Relaxed structures from a DFT study of Ga on S's site in free-standing monolayer GaS

They can include metastable forms and reference structures, such as a clean host or a free molecule. Learned potentials proposed many of the starting structures, and made any amorphous part.

A slab (Ga73S71, charge +2, net moment 1 μB), relaxed in r2SCAN+rVV10:
144
Lattice="21.4627 0 0 -10.7314 18.5873 0 0 0 21" pbc="T T F"
S 3.672 2.038 8.122
S 1.805 5.254 8.143
S -8.873 17.49 8.127
S 8.874 17.498 8.147
S 7.197 2.063 8.212
S 10.747 2.064 8.24
S 14.308 2.063 8.246
S 5.381 5.172 8.236
S 8.958 5.164 8.227
S 12.527 5.162 8.244
S -3.575 8.263 8.247
S 3.591 8.297 8.214
S 7.163 8.266 8.223
S 10.739 8.258 8.233
S 14.314 8.257 8.244
S -5.357 11.348 8.241
S 12.527 11.347 8.228
S -1.787 11.357 8.243
S 1.786 11.366 8.237
S 5.364 11.361 8.227
S 8.944 11.351 8.224
S -7.131 14.423 8.214
S 7.131 14.43 8.215
S 10.732 14.442 8.237
S -3.569 14.451 8.233
S 0.001 14.457 8.24
S 3.57 14.456 8.237
S -5.352 17.547 8.24
S -1.779 17.551 8.233
S 1.791 17.555 8.243
S 17.857 2.043 8.261
S -1.784 5.2 8.258
S 16.099 5.163 8.264
S 0 8.268 8.261
S 5.36 17.552 8.261
S 0.071 2.027 8.683
Ga 19.563 3.164 9.219
Ga 2.107 3.271 9.2
Ga 10.741 18.235 9.203
Ga 7.18 0.003 9.305
Ga 10.733 -0.001 9.318
Ga 5.438 3.096 9.284
Ga 8.969 3.107 9.31
Ga 12.513 3.104 9.323
Ga 16.04 3.113 9.34
Ga 0.037 6.225 9.325
Ga 7.186 6.211 9.302
Ga 10.736 6.201 9.314
Ga 14.289 6.208 9.328
Ga 17.845 6.238 9.34
Ga 3.619 6.26 9.289
Ga -1.796 9.312 9.329
Ga 1.807 9.316 9.315
Ga 5.387 9.308 9.304
Ga 8.952 9.289 9.306
Ga 12.518 9.289 9.315
Ga 16.089 9.297 9.324
Ga -3.575 12.392 9.319
Ga 0 12.398 9.319
Ga 3.578 12.391 9.313
Ga 7.154 12.368 9.305
Ga 10.734 12.358 9.304
Ga 14.314 12.366 9.311
Ga -8.906 15.429 9.287
Ga 8.91 15.423 9.291
Ga -5.354 15.467 9.306
Ga -1.785 15.488 9.315
Ga 1.784 15.487 9.319
Ga 5.355 15.463 9.315
Ga 7.146 18.541 9.328
Ga -7.139 18.581 9.271
Ga 3.558 18.585 9.329
Ga 0.014 2.06 11.136
Ga 3.553 0.016 11.715
Ga 7.161 0.008 11.741
Ga 5.412 3.103 11.733
Ga 2.089 3.341 11.666
Ga 7.182 6.212 11.74
Ga 3.623 6.268 11.737
Ga 5.387 9.309 11.744
Ga 8.949 9.29 11.747
Ga 7.152 12.366 11.745
Ga 10.732 12.36 11.741
Ga 8.903 15.413 11.739
Ga 12.538 15.448 11.735
Ga -5.368 15.481 11.742
Ga 10.668 18.208 11.671
Ga 10.722 -0.001 11.758
Ga 8.952 3.108 11.75
Ga 12.499 3.105 11.764
Ga 16.011 3.119 11.783
Ga 19.348 3.282 11.766
Ga 0.025 6.218 11.763
Ga 10.729 6.202 11.755
Ga 14.278 6.214 11.769
Ga 17.826 6.258 11.783
Ga -1.796 9.317 11.765
Ga 1.804 9.316 11.754
Ga 12.514 9.294 11.755
Ga 16.081 9.308 11.765
Ga -3.58 12.4 11.758
Ga -0.003 12.401 11.758
Ga 3.577 12.391 11.753
Ga 14.305 12.379 11.752
Ga -1.793 15.492 11.753
Ga 1.779 15.487 11.758
Ga 5.353 15.464 11.754
Ga 3.553 18.583 11.765
Ga 7.145 18.553 11.765
S 3.582 2.077 12.827
S 7.162 2.068 12.829
S 10.723 2.065 12.836
S 5.373 5.169 12.792
S 8.944 5.166 12.831
S 12.511 5.165 12.842
S 0.004 8.267 12.822
S 3.595 8.293 12.836
S 7.16 8.264 12.825
S 10.731 8.262 12.831
S 14.303 8.268 12.843
S -5.369 11.367 12.837
S -1.791 11.369 12.84
S 1.786 11.366 12.834
S 5.366 11.359 12.829
S 8.943 11.354 12.826
S 12.518 11.357 12.832
S 7.135 14.426 12.837
S 10.73 14.448 12.795
S -7.153 14.451 12.83
S -3.586 14.468 12.83
S -0.008 14.461 12.834
S 3.57 14.455 12.834
S -8.951 17.549 12.827
S 5.36 17.548 12.824
S -5.399 17.575 12.781
S -1.802 17.558 12.83
S 1.778 17.552 12.839
S 17.845 2.047 12.878
S 14.281 2.058 12.862
S -1.791 5.203 12.876
S 1.827 5.231 12.867
S 16.081 5.173 12.855
S -3.583 8.287 12.861
S 8.901 17.488 12.871

A slab (Ga73S71, charge +2, net moment 3 μB), relaxed in r2SCAN+rVV10:
144
Lattice="21.4627 0 0 -10.7314 18.5873 0 0 0 21" pbc="T T F"
S 3.634 2.039 8.139
S 17.833 2.039 8.14
S -1.79 5.224 8.14
S 1.796 5.223 8.14
S -8.89 17.521 8.139
S 8.895 17.521 8.139
S 7.175 2.062 8.181
S 10.734 2.064 8.186
S 14.292 2.062 8.181
S 5.363 5.16 8.22
S 8.943 5.156 8.205
S 12.525 5.157 8.204
S 16.105 5.16 8.22
S -3.582 8.279 8.181
S 0.003 8.256 8.233
S 3.586 8.279 8.181
S 7.15 8.262 8.206
S 10.734 8.261 8.238
S 14.318 8.262 8.204
S -5.362 11.359 8.186
S -1.789 11.355 8.217
S 1.794 11.355 8.215
S 5.366 11.36 8.185
S 8.941 11.365 8.206
S 12.527 11.364 8.204
S -7.14 14.442 8.181
S 7.145 14.442 8.181
S -3.579 14.456 8.217
S 3.584 14.456 8.215
S 10.734 14.463 8.219
S -5.368 17.557 8.232
S -1.788 17.559 8.217
S 1.793 17.559 8.216
S 5.373 17.557 8.232
S 0.003 14.457 8.251
S 0.003 2.065 8.827
Ga 3.572 0.004 9.286
Ga 7.16 0.014 9.283
Ga 10.734 0.013 9.277
Ga 14.308 0.013 9.283
Ga 17.895 0.004 9.286
Ga 5.407 3.083 9.273
Ga 8.954 3.087 9.272
Ga 12.513 3.088 9.272
Ga 16.06 3.083 9.273
Ga 2.042 3.243 9.254
Ga 19.425 3.243 9.254
Ga -3.581 6.237 9.273
Ga 0.003 6.187 9.287
Ga 3.587 6.237 9.273
Ga 7.16 6.197 9.27
Ga 10.735 6.178 9.266
Ga 14.308 6.198 9.271
Ga -5.359 9.306 9.272
Ga -1.799 9.289 9.283
Ga 1.805 9.29 9.283
Ga 5.363 9.307 9.272
Ga 8.931 9.302 9.265
Ga 12.538 9.302 9.265
Ga -7.138 12.389 9.272
Ga -3.586 12.385 9.277
Ga 0.003 12.374 9.278
Ga 3.59 12.386 9.277
Ga 7.142 12.39 9.272
Ga 10.735 12.389 9.27
Ga -8.908 15.463 9.272
Ga -5.374 15.48 9.282
Ga -1.8 15.498 9.277
Ga 1.807 15.498 9.278
Ga 5.378 15.48 9.282
Ga 8.913 15.463 9.272
Ga 10.734 18.297 9.253
Ga 0.003 2.065 11.39
Ga 3.56 0.011 11.735
Ga 7.159 0.014 11.72
Ga 10.734 0.012 11.718
Ga 14.309 0.013 11.72
Ga 17.906 0.01 11.735
Ga 5.421 3.087 11.72
Ga 8.958 3.088 11.711
Ga 12.51 3.088 11.711
Ga 16.046 3.087 11.721
Ga 2.113 3.284 11.708
Ga 19.355 3.283 11.708
Ga -3.592 6.247 11.721
Ga 0.003 6.174 11.735
Ga 3.597 6.248 11.72
Ga 7.164 6.199 11.709
Ga 10.735 6.179 11.71
Ga 14.304 6.2 11.709
Ga -5.361 9.309 11.711
Ga -1.799 9.288 11.72
Ga 1.804 9.289 11.72
Ga 5.365 9.31 11.71
Ga 8.932 9.302 11.71
Ga 12.538 9.302 11.71
Ga -7.137 12.385 11.71
Ga -3.585 12.385 11.718
Ga 0.003 12.375 11.722
Ga 3.59 12.386 11.718
Ga 7.141 12.386 11.71
Ga 10.735 12.384 11.708
Ga -8.904 15.449 11.72
Ga 8.909 15.449 11.72
Ga -5.374 15.481 11.719
Ga -1.8 15.498 11.722
Ga 1.806 15.498 11.722
Ga 5.378 15.48 11.719
Ga 10.734 18.215 11.707
S 10.734 8.261 12.736
S 0.003 14.457 12.748
S 7.189 2.065 12.814
S 10.734 2.067 12.802
S 14.279 2.065 12.814
S 5.373 5.166 12.768
S 8.946 5.159 12.774
S 12.522 5.159 12.775
S 16.094 5.166 12.769
S -3.591 8.289 12.814
S 0.003 8.255 12.773
S 3.596 8.289 12.814
S 7.154 8.264 12.772
S 14.314 8.264 12.776
S -5.365 11.358 12.802
S -1.789 11.357 12.782
S 1.795 11.357 12.783
S 5.37 11.358 12.802
S 8.942 11.361 12.772
S 12.526 11.36 12.774
S -7.136 14.429 12.813
S 7.141 14.429 12.813
S -3.578 14.455 12.781
S 3.583 14.455 12.783
S 10.734 14.451 12.768
S -5.369 17.558 12.773
S -1.786 17.559 12.782
S 1.791 17.559 12.783
S 5.373 17.557 12.773
S 3.652 2.06 12.861
S 17.816 2.06 12.86
S -1.818 5.228 12.86
S 1.823 5.228 12.861
S -8.9 17.494 12.86
S 8.905 17.494 12.86

A slab (Ga73S71, net moment 1 μB), relaxed in r2SCAN+rVV10:
144
Lattice="21.4627 0 0 -10.7314 18.5873 0 0 0 21" pbc="T T F"
S 7.16 8.262 8.148
S 5.361 11.364 8.149
S 3.601 2.061 8.17
S 7.168 2.064 8.168
S 10.741 2.062 8.169
S 14.319 2.062 8.186
S 17.895 2.051 8.227
S -1.772 5.161 8.228
S 1.794 5.191 8.163
S 5.368 5.163 8.179
S 8.953 5.162 8.156
S 12.533 5.159 8.169
S 16.115 5.153 8.208
S -3.57 8.253 8.189
S 0 8.253 8.212
S 3.581 8.277 8.158
S 10.742 8.258 8.153
S 14.319 8.254 8.171
S -5.359 11.354 8.173
S -1.79 11.357 8.181
S 1.783 11.361 8.173
S 8.947 11.358 8.151
S 12.527 11.355 8.161
S -7.15 14.45 8.175
S -3.581 14.459 8.18
S -0.005 14.459 8.176
S 3.572 14.46 8.174
S 7.144 14.45 8.162
S 10.733 14.459 8.185
S -8.931 17.543 8.182
S 8.924 17.543 8.174
S -5.378 17.562 8.209
S -1.793 17.555 8.178
S 1.789 17.555 8.18
S 5.372 17.558 8.213
S 0.049 2.046 8.414
Ga 10.729 0 9.25
Ga 8.953 3.1 9.238
Ga 12.523 3.097 9.247
Ga 3.584 6.218 9.243
Ga 7.166 6.2 9.23
Ga 10.738 6.195 9.232
Ga 5.376 9.301 9.224
Ga 8.95 9.292 9.223
Ga 12.525 9.291 9.234
Ga -7.151 12.385 9.244
Ga 3.578 12.391 9.239
Ga 7.154 12.382 9.226
Ga 10.734 12.383 9.235
Ga 8.928 15.476 9.248
Ga 3.561 0.015 9.279
Ga 7.156 0.008 9.258
Ga 14.302 0 9.265
Ga 5.382 3.093 9.252
Ga 16.095 3.089 9.282
Ga 19.661 3.105 9.301
Ga 1.918 3.175 9.332
Ga -3.57 6.201 9.284
Ga 0.027 6.19 9.292
Ga 14.312 6.195 9.253
Ga -5.362 9.292 9.251
Ga -1.791 9.298 9.267
Ga 1.8 9.3 9.254
Ga -3.578 12.394 9.252
Ga -0.002 12.394 9.251
Ga -8.932 15.482 9.26
Ga -5.371 15.486 9.261
Ga -1.792 15.491 9.252
Ga 1.784 15.489 9.25
Ga 5.364 15.477 9.255
Ga 10.729 18.46 9.333
Ga 7.168 18.569 9.296
Ga 3.544 0.025 11.723
Ga 7.153 0.01 11.695
Ga 10.722 -0.001 11.688
Ga 5.411 3.101 11.691
Ga 8.958 3.102 11.675
Ga 12.506 3.099 11.684
Ga 16.041 3.093 11.721
Ga 19.449 3.207 11.747
Ga -3.596 6.238 11.723
Ga 0.023 6.202 11.736
Ga 7.174 6.206 11.666
Ga 10.736 6.198 11.67
Ga 14.301 6.201 11.69
Ga 3.619 6.271 11.681
Ga -5.372 9.304 11.688
Ga -1.795 9.31 11.702
Ga 1.803 9.309 11.692
Ga 5.386 9.315 11.66
Ga 8.951 9.29 11.661
Ga 12.521 9.291 11.672
Ga -3.58 12.399 11.691
Ga -0.004 12.399 11.688
Ga 3.576 12.39 11.678
Ga 7.145 12.365 11.662
Ga 10.733 12.373 11.671
Ga 14.312 12.38 11.681
Ga 8.896 15.416 11.687
Ga -8.926 15.458 11.699
Ga -5.374 15.487 11.697
Ga -1.795 15.492 11.689
Ga 1.778 15.487 11.687
Ga 5.355 15.467 11.693
Ga 3.554 18.583 11.701
Ga 7.147 18.562 11.739
Ga 1.974 3.295 11.774
Ga 10.634 18.338 11.777
Ga 0.062 2.042 12.319
S 5.39 5.184 12.741
S 8.954 5.169 12.747
S 7.166 8.27 12.738
S 10.734 8.26 12.744
S 8.941 11.347 12.74
S 5.366 11.359 12.75
S 10.724 14.43 12.748
S 17.794 2.048 12.842
S 3.669 2.086 12.819
S 7.196 2.072 12.771
S 10.73 2.066 12.761
S 14.264 2.058 12.788
S -1.814 5.23 12.836
S 12.515 5.165 12.757
S 16.083 5.17 12.778
S 1.873 5.322 12.846
S -3.59 8.296 12.789
S 0.003 8.288 12.768
S 3.615 8.323 12.765
S 14.305 8.265 12.759
S 12.52 11.348 12.751
S -5.366 11.36 12.764
S -1.791 11.374 12.77
S 1.786 11.372 12.761
S -7.142 14.424 12.776
S 3.561 14.449 12.761
S 7.117 14.394 12.768
S -3.579 14.461 12.768
S -0.008 14.46 12.764
S -8.923 17.485 12.818
S 1.77 17.547 12.769
S 5.334 17.535 12.771
S -5.375 17.561 12.757
S -1.794 17.554 12.766
S 8.839 17.406 12.852

A slab (Ga73S71, net moment 1 μB), relaxed in r2SCAN+rVV10:
144
Lattice="21.4627 0 0 -10.7314 18.5873 0 0 0 21" pbc="T T F"
S 0.002 2.031 7.559
S 3.561 2.059 7.709
S 17.906 2.059 7.707
S -1.776 5.194 7.672
S 1.779 5.192 7.674
S 5.359 5.153 7.745
S 16.108 5.153 7.744
S 7.15 8.243 7.749
S 14.316 8.244 7.749
S -3.572 8.272 7.724
S 0.002 8.305 7.698
S 3.575 8.271 7.725
S 8.941 11.334 7.738
S 12.526 11.334 7.737
S -5.36 11.356 7.734
S -1.788 11.387 7.73
S 1.793 11.386 7.73
S 5.364 11.356 7.735
S -7.147 14.442 7.726
S 7.151 14.442 7.726
S 10.734 14.424 7.709
S -3.577 14.472 7.743
S 0.002 14.481 7.745
S 3.581 14.472 7.743
S -8.937 17.528 7.702
S 8.942 17.528 7.702
S -5.363 17.557 7.728
S 5.368 17.556 7.727
S 7.135 2.073 7.779
S 10.734 2.074 7.784
S 14.332 2.073 7.779
S 8.941 5.152 7.77
S 12.526 5.152 7.77
S 10.733 8.239 7.756
S -1.788 17.572 7.755
S 1.793 17.572 7.755
Ga 0.003 0.017 8.732
Ga -1.726 3.1 8.701
Ga 1.729 3.098 8.704
Ga 7.143 -0.002 8.829
Ga 10.734 0.003 8.841
Ga 14.324 -0.002 8.829
Ga 5.316 3.09 8.824
Ga 16.151 3.09 8.823
Ga -3.555 6.199 8.785
Ga 0.002 6.235 8.762
Ga 3.559 6.198 8.786
Ga 7.142 6.181 8.83
Ga 10.733 6.18 8.841
Ga 14.324 6.182 8.829
Ga -5.358 9.292 8.81
Ga -1.784 9.316 8.792
Ga 1.788 9.316 8.792
Ga 5.361 9.291 8.81
Ga 8.941 9.273 8.821
Ga 12.526 9.274 8.821
Ga -3.579 12.404 8.81
Ga 0.002 12.412 8.809
Ga 3.583 12.404 8.81
Ga 7.155 12.38 8.807
Ga 10.733 12.367 8.802
Ga 14.312 12.38 8.807
Ga -5.373 15.496 8.81
Ga -1.79 15.505 8.822
Ga 1.794 15.505 8.822
Ga 5.378 15.496 8.81
Ga 8.952 15.467 8.782
Ga 12.515 15.467 8.783
Ga -7.165 18.58 8.784
Ga 7.17 18.58 8.783
Ga 8.931 3.093 8.853
Ga 12.536 3.093 8.853
Ga -1.388 3.125 11.127
Ga 1.39 3.117 11.131
Ga 3.52 0.005 11.218
Ga 17.949 0.005 11.216
Ga 0.005 0.052 11.198
Ga -3.54 6.194 11.221
Ga 3.543 6.192 11.222
Ga 0.002 6.27 11.205
Ga -5.353 9.289 11.247
Ga -1.787 9.325 11.23
Ga 1.791 9.325 11.23
Ga 5.356 9.287 11.247
Ga -3.583 12.411 11.247
Ga 0.002 12.417 11.246
Ga 3.587 12.411 11.247
Ga 7.154 12.376 11.245
Ga 10.733 12.357 11.24
Ga 14.312 12.377 11.244
Ga 8.958 15.446 11.217
Ga 12.51 15.447 11.217
Ga -5.387 15.507 11.249
Ga 5.392 15.507 11.249
Ga 7.123 0.006 11.265
Ga 10.734 0.006 11.277
Ga 14.345 0.006 11.265
Ga 5.22 3.095 11.265
Ga 8.906 3.092 11.291
Ga 12.561 3.092 11.291
Ga 16.247 3.096 11.265
Ga 7.13 6.174 11.268
Ga 10.733 6.175 11.279
Ga 14.337 6.174 11.267
Ga 8.938 9.269 11.258
Ga 12.529 9.269 11.258
Ga -1.794 15.51 11.26
Ga 1.799 15.51 11.26
S 3.288 2.084 12.234
S 18.183 2.085 12.233
S 7.06 2.074 12.328
S 10.734 2.071 12.349
S 14.408 2.074 12.328
S -1.737 5.168 12.258
S 1.739 5.163 12.258
S 5.311 5.157 12.328
S 16.156 5.158 12.327
S 7.138 8.246 12.329
S 10.733 8.247 12.338
S 14.329 8.247 12.329
S -3.555 8.262 12.306
S 0.002 8.309 12.309
S 3.558 8.26 12.306
S 8.941 11.339 12.321
S 12.526 11.339 12.321
S -5.359 11.355 12.321
S -1.79 11.384 12.316
S 1.794 11.384 12.316
S 5.363 11.355 12.322
S -7.161 14.443 12.315
S 7.166 14.443 12.315
S 10.734 14.421 12.309
S -3.592 14.478 12.322
S 0.002 14.479 12.328
S 3.597 14.478 12.322
S -8.971 17.517 12.271
S 8.978 17.518 12.268
S -5.416 17.58 12.32
S -1.805 17.573 12.341
S 1.81 17.573 12.341
S 5.422 17.58 12.32
S 8.926 5.158 12.353
S 12.541 5.159 12.354
Ga -0.037 1.768 13.441

A slab (Ga73S71, net moment 1 μB), relaxed in r2SCAN+rVV10:
144
Lattice="21.4627 0 0 -10.7314 18.5873 0 0 0 21" pbc="T T F"
S -0.028 2.085 7.561
S 3.6 2.042 7.67
S 7.162 2.059 7.719
S 10.728 2.065 7.728
S 14.295 2.07 7.72
S 17.863 2.077 7.698
S -1.809 5.181 7.703
S 1.774 5.151 7.708
S 5.353 5.163 7.742
S 8.925 5.169 7.743
S 12.497 5.174 7.732
S 16.07 5.181 7.706
S -3.586 8.274 7.725
S 0.002 8.261 7.727
S 14.29 8.279 7.734
S -5.366 11.366 7.732
S -1.776 11.35 7.741
S 12.509 11.375 7.745
S -3.554 14.442 7.726
S 0.021 14.445 7.74
S -7.143 14.457 7.722
S 3.593 14.451 7.75
S 10.728 14.472 7.741
S -5.328 17.534 7.694
S -1.764 17.544 7.725
S -8.911 17.553 7.673
S 1.803 17.55 7.737
S 5.368 17.555 7.723
S 8.947 17.576 7.704
S 3.573 8.239 7.778
S 7.143 8.265 7.765
S 10.713 8.275 7.75
S 1.803 11.349 7.752
S 5.373 11.356 7.779
S 8.936 11.371 7.765
S 7.172 14.473 7.773
Ga 0.03 0.055 8.703
Ga 1.762 3.045 8.703
Ga -1.774 3.091 8.733
Ga 10.745 -0.001 8.803
Ga 14.32 0.007 8.803
Ga 17.887 0.017 8.781
Ga 5.36 3.081 8.782
Ga 8.939 3.096 8.804
Ga 12.511 3.105 8.8
Ga 16.082 3.116 8.778
Ga -0.013 6.19 8.784
Ga 3.545 6.156 8.822
Ga 7.136 6.193 8.825
Ga 10.713 6.205 8.815
Ga 14.288 6.21 8.798
Ga 17.863 6.203 8.782
Ga -1.787 9.283 8.809
Ga 1.78 9.284 8.828
Ga 5.356 9.286 8.849
Ga 8.93 9.304 8.835
Ga 12.505 9.31 8.816
Ga 16.088 9.303 8.805
Ga -7.153 12.401 8.807
Ga -3.567 12.383 8.807
Ga 0.012 12.382 8.819
Ga 3.58 12.391 8.836
Ga 7.157 12.408 8.848
Ga 10.727 12.413 8.825
Ga -8.93 15.508 8.784
Ga -5.344 15.482 8.789
Ga -1.77 15.48 8.804
Ga 1.804 15.486 8.816
Ga 5.371 15.503 8.823
Ga 8.962 15.539 8.82
Ga -7.12 18.57 8.761
Ga -3.558 18.576 8.787
Ga 0.215 0.338 11.129
Ga 1.616 2.74 11.128
Ga 10.752 -0.001 11.24
Ga 14.335 0.014 11.242
Ga 17.92 0.051 11.214
Ga -1.745 3.068 11.199
Ga 5.35 3.07 11.218
Ga 8.935 3.093 11.24
Ga 12.507 3.106 11.238
Ga 16.067 3.131 11.213
Ga -0.027 6.143 11.217
Ga 14.279 6.215 11.236
Ga 17.841 6.208 11.216
Ga -1.785 9.265 11.248
Ga 16.085 9.305 11.242
Ga -7.153 12.407 11.244
Ga -3.564 12.377 11.244
Ga -8.928 15.527 11.22
Ga -5.338 15.475 11.227
Ga -1.766 15.478 11.241
Ga -7.088 18.552 11.203
Ga -3.55 18.574 11.225
Ga 3.504 6.071 11.264
Ga 7.125 6.187 11.263
Ga 10.708 6.205 11.252
Ga 1.777 9.262 11.264
Ga 5.343 9.265 11.287
Ga 8.927 9.307 11.274
Ga 12.503 9.314 11.254
Ga 0.014 12.375 11.257
Ga 3.583 12.39 11.273
Ga 7.169 12.43 11.286
Ga 10.727 12.428 11.263
Ga 1.811 15.488 11.254
Ga 5.388 15.517 11.259
Ga 9.014 15.62 11.261
S 1.659 4.899 12.231
S 9.104 17.796 12.232
S 3.561 2.023 12.258
S 7.148 2.049 12.301
S 10.727 2.065 12.315
S 14.301 2.082 12.309
S 17.867 2.111 12.269
S 5.335 5.119 12.324
S -1.837 5.154 12.267
S 8.923 5.156 12.324
S 12.501 5.171 12.315
S 16.065 5.182 12.306
S -0.004 8.203 12.321
S 3.538 8.175 12.326
S 7.143 8.25 12.349
S -3.594 8.262 12.314
S 10.72 8.27 12.332
S 14.293 8.276 12.317
S -1.778 11.335 12.32
S 1.796 11.335 12.338
S -5.367 11.368 12.319
S 5.371 11.358 12.345
S 8.949 11.38 12.348
S 12.517 11.384 12.325
S -3.555 14.443 12.312
S 0.02 14.448 12.323
S -7.144 14.478 12.303
S 3.602 14.466 12.335
S 7.209 14.538 12.324
S 10.755 14.512 12.324
S -5.323 17.532 12.305
S -1.764 17.547 12.31
S -8.916 17.602 12.256
S 1.816 17.561 12.316
S 5.413 17.589 12.314
Ga -0.222 2.263 13.439

A slab (Ga73S71, charge +1, net moment 2 μB), relaxed in r2SCAN+rVV10:
144
Lattice="21.4627 0 0 -10.7314 18.5873 0 0 0 21" pbc="T T F"
S 3.633 2.039 8.142
S 17.831 2.038 8.141
S -1.793 5.223 8.141
S 1.795 5.224 8.141
S -8.892 17.52 8.146
S 8.893 17.519 8.142
S 7.177 2.061 8.19
S 10.732 2.062 8.196
S 14.287 2.061 8.187
S 5.366 5.163 8.221
S 8.946 5.164 8.192
S 12.518 5.164 8.191
S 16.098 5.162 8.22
S -3.584 8.282 8.187
S 0.001 8.261 8.231
S 3.586 8.283 8.188
S 7.157 8.263 8.192
S 10.732 8.261 8.193
S 14.307 8.263 8.191
S -5.363 11.361 8.197
S -1.786 11.363 8.2
S 1.787 11.363 8.199
S 5.364 11.361 8.196
S 8.943 11.357 8.193
S 12.521 11.357 8.193
S -7.14 14.44 8.191
S 7.14 14.44 8.19
S -3.574 14.457 8.201
S 0 14.457 8.201
S 3.574 14.457 8.2
S 10.732 14.458 8.223
S -5.366 17.555 8.234
S -1.787 17.552 8.2
S 1.787 17.551 8.2
S 5.366 17.555 8.231
S 0.001 2.065 8.825
Ga 3.577 0.002 9.288
Ga 7.173 0.004 9.282
Ga 10.732 -0.001 9.276
Ga 14.29 0.004 9.28
Ga 17.886 -0.001 9.285
Ga 5.409 3.087 9.274
Ga 8.956 3.104 9.273
Ga 12.508 3.103 9.271
Ga 16.054 3.086 9.272
Ga 2.043 3.245 9.256
Ga 19.425 3.242 9.254
Ga -3.589 6.239 9.272
Ga 0.001 6.196 9.283
Ga 3.591 6.239 9.273
Ga 7.172 6.206 9.273
Ga 10.732 6.199 9.269
Ga 14.292 6.205 9.271
Ga -1.8 9.308 9.28
Ga 1.802 9.308 9.28
Ga 5.378 9.303 9.272
Ga 8.947 9.292 9.269
Ga 12.518 9.292 9.269
Ga 16.087 9.302 9.272
Ga -3.576 12.392 9.276
Ga 0 12.396 9.278
Ga 3.577 12.392 9.276
Ga 7.153 12.378 9.273
Ga 10.732 12.373 9.274
Ga 14.311 12.378 9.274
Ga -8.912 15.457 9.275
Ga -5.359 15.472 9.283
Ga -1.785 15.488 9.279
Ga 1.785 15.488 9.278
Ga 5.36 15.472 9.281
Ga 8.912 15.457 9.275
Ga 10.73 18.297 9.258
Ga 0 2.066 11.392
Ga 3.566 0.009 11.734
Ga 7.172 0.004 11.718
Ga 10.732 -0.001 11.715
Ga 14.292 0.004 11.716
Ga 17.899 0.006 11.731
Ga 5.425 3.091 11.721
Ga 8.96 3.105 11.711
Ga 12.505 3.104 11.709
Ga 16.041 3.09 11.719
Ga 2.112 3.284 11.707
Ga 19.352 3.285 11.705
Ga -3.598 6.25 11.719
Ga 0.002 6.182 11.73
Ga 7.177 6.208 11.709
Ga 10.733 6.2 11.708
Ga 14.289 6.208 11.707
Ga 3.601 6.251 11.72
Ga -1.799 9.307 11.716
Ga 1.801 9.307 11.716
Ga 5.381 9.305 11.71
Ga 8.948 9.292 11.709
Ga 12.518 9.292 11.709
Ga 16.085 9.305 11.71
Ga -3.575 12.393 11.716
Ga 0.001 12.396 11.715
Ga 3.577 12.393 11.715
Ga 7.153 12.374 11.711
Ga 10.732 12.368 11.71
Ga 14.312 12.374 11.712
Ga -8.907 15.443 11.722
Ga 8.908 15.443 11.722
Ga -5.36 15.473 11.719
Ga -1.784 15.488 11.716
Ga 1.786 15.488 11.715
Ga 5.361 15.473 11.717
Ga 10.732 18.216 11.709
S 7.191 2.064 12.805
S 10.733 2.065 12.789
S 14.274 2.064 12.804
S 5.377 5.17 12.767
S 8.95 5.167 12.788
S 12.516 5.166 12.787
S 16.089 5.169 12.765
S -3.592 8.293 12.804
S 0.001 8.259 12.768
S 3.595 8.293 12.804
S 7.161 8.265 12.788
S 10.733 8.261 12.785
S 14.305 8.264 12.788
S -5.364 11.359 12.79
S -1.786 11.363 12.793
S 1.788 11.364 12.793
S 5.366 11.359 12.79
S 8.943 11.353 12.789
S 12.522 11.352 12.79
S -7.134 14.427 12.806
S 7.135 14.427 12.805
S 10.732 14.446 12.769
S -3.571 14.456 12.795
S 0.001 14.457 12.792
S 3.573 14.456 12.794
S -5.367 17.556 12.771
S -1.784 17.551 12.794
S 1.787 17.551 12.793
S 5.368 17.556 12.769
S 3.651 2.061 12.859
S 17.814 2.059 12.856
S -1.818 5.23 12.855
S 1.822 5.23 12.856
S -8.901 17.495 12.858
S 8.902 17.494 12.858
